Relaxed crystal structures

Fe4Pt (I4/m), relaxed in r2SCAN:
{"group": "I4/m", "cell": {"a": 6.597, "c": 2.901}, "sites": [["Fe", "8h", 0.1899, 0.3944, 0], ["Pt", "2a", 0, 0, 0]]}

ScMnPt2 (I4/mmm), relaxed in r2SCAN:
{"group": "I4/mmm", "cell": {"a": 4.696, "c": 5.928}, "sites": [["Sc", "2a", 0, 0, 0], ["Mn", "2b", 0, 0, 0.5], ["Pt", "4d", 0, 0.5, 0.25]]}
